Relaxed crystal structures

Ag4MoO5 (I-4), relaxed in r2SCAN+U:
{"group": "I-4", "cell": {"a": 8.287, "c": 4.863}, "sites": [["Mo", "2a", 0, 0, 0], ["O", "2d", 0, 0.5, 0.75], ["O", "8g", 0.1247, 0.1256, 0.2061], ["Ag", "8g", 0.062, 0.3239, 0.4598]]}

Cs3MoO4 (Pnma), relaxed in r2SCAN+U:
{"group": "Pnma", "cell": {"a": 12.008, "b": 11.138, "c": 5.898}, "sites": [["Mo", "4c", 0.0991, 0.25, 0.2051], ["Cs", "4c", 0.3556, 0.25, 0.7138], ["Cs", "8d", 0.3802, -0.0023, 0.2346], ["O", "8d", 0.1524, 0.0991, 0.2747], ["O", "4c", 0.9579, 0.25, 0.3253], ["O", "4c", 0.1079, 0.25, 0.8941]]}

Cs3MoO4 (Pnma), relaxed in r2SCAN+U:
{"group": "Pnma", "cell": {"a": 8.625, "b": 9.732, "c": 9.191}, "sites": [["Cs", "4c", 0.1974, 0.25, 0.0259], ["Cs", "8d", 0.0241, 0.5239, 0.2709], ["Mo", "4c", 0.2291, 0.25, 0.5119], ["O", "4c", 0.0381, 0.25, 0.4222], ["O", "4c", 0.2405, 0.25, 0.7126], ["O", "8d", 0.1905, 0.5808, 0.9662]]}

Rb3MoO4 (Pnma), relaxed in r2SCAN+U:
{"group": "Pnma", "cell": {"a": 8.11, "b": 9.398, "c": 8.763}, "sites": [["Rb", "4c", 0.19, 0.25, 0.0321], ["Rb", "8d", 0.0336, 0.5271, 0.2628], ["Mo", "4c", 0.2197, 0.25, 0.5054], ["O", "4c", 0.0285, 0.25, 0.3927], ["O", "4c", 0.2192, 0.25, 0.716], ["O", "8d", 0.1914, 0.5747, 0.964]]}

Rb3NbO4 (Pnma), no spin, relaxed in r2SCAN+U:
{"group": "Pnma", "cell": {"a": 8.33, "b": 8.972, "c": 9.277}, "sites": [["Rb", "4c", 0.1807, 0.25, 0.0071], ["Rb", "8d", 0.0385, 0.5216, 0.2662], ["Nb", "4c", 0.2203, 0.25, 0.5103], ["O", "4c", 0.0116, 0.25, 0.4402], ["O", "4c", 0.2154, 0.25, 0.7111], ["O", "8d", 0.1761, 0.5786, 0.9501]]}

Rb3MoO4 (P21/c), relaxed in r2SCAN+U:
{"group": "P2_1/c", "cell": {"a": 9.398, "b": 8.772, "c": 8.107, "beta": 91.56}, "sites": [["Rb", "4e", 0.248, 0.0321, 0.1905], ["Rb", "4e", 0.5238, 0.2631, 0.0259], ["Rb", "4e", 0.9707, 0.2619, 0.0403], ["Mo", "4e", 0.2548, 0.5059, 0.2203], ["O", "4e", 0.2452, 0.3929, 0.0293], ["O", "4e", 0.2489, 0.7162, 0.2193], ["O", "4e", 0.4379, 0.4711, 0.2964], ["O", "4e", 0.0887, 0.4587, 0.322]]}

Hg3MoO6 (Ia-3), relaxed in r2SCAN+U:
{"group": "Ia-3", "cell": {"a": 13.579}, "sites": [["Mo", "8a", 0, 0, 0], ["Mo", "8b", 0.25, 0.25, 0.25], ["Hg", "48e", 0.1246, 0.2881, 1.0394], ["O", "48e", 0.1418, -0.0015, 1.0018], ["O", "48e", 0.1083, 0.2521, 0.2495]]}

Hg3MoO6 (R-3), relaxed in r2SCAN+U:
{"group": "R-3", "cell": {"a": 10.281, "c": 5.092}, "sites": [["Mo", "3a", 0, 0, 0], ["Hg", "9e", 0.5, 0, 0], ["O", "18f", 0.162, 0.1472, 0.2105]]}

Pb2LaMo3O12 (P-1), relaxed in r2SCAN+U:
{"group": "P-1", "cell": {"a": 7.052, "b": 7.766, "c": 10.533, "alpha": 67.25, "beta": 94.43, "gamma": 89.01}, "sites": [["La", "2i", 0.7529, 0.8659, 0.001], ["Pb", "2i", 0.0809, 0.2233, 0.3202], ["Pb", "2i", 0.4287, 0.5448, 0.6737], ["Mo", "2i", 0.7346, 0.3663, 0.0052], ["Mo", "2i", 0.0877, 0.7139, 0.3276], ["Mo", "2i", 0.4158, 0.0452, 0.674], ["O", "2i", 0.6711, 0.5372, 0.0794], ["O", "2i", 0.6073, 0.1561, 0.0134], ["O", "2i", 0.9816, 0.2785, 0.0765], ["O", "2i", 0.7218, 0.5154, 0.8188], ["O", "2i", 0.0066, 0.8483, 0.4156], ["O", "2i", 0.9537, 0.5151, 0.3535], ["O", "2i", 0.327, 0.6376, 0.3927], ["O", "2i", 0.0595, 0.8586, 0.1447], ["O", "2i", 0.3325, 0.1919, 0.7553], ["O", "2i", 0.2842, 0.8423, 0.7103], ["O", "2i", 0.6536, 0.9596, 0.7469], ["O", "2i", 0.4002, 0.1708, 0.4936]]}
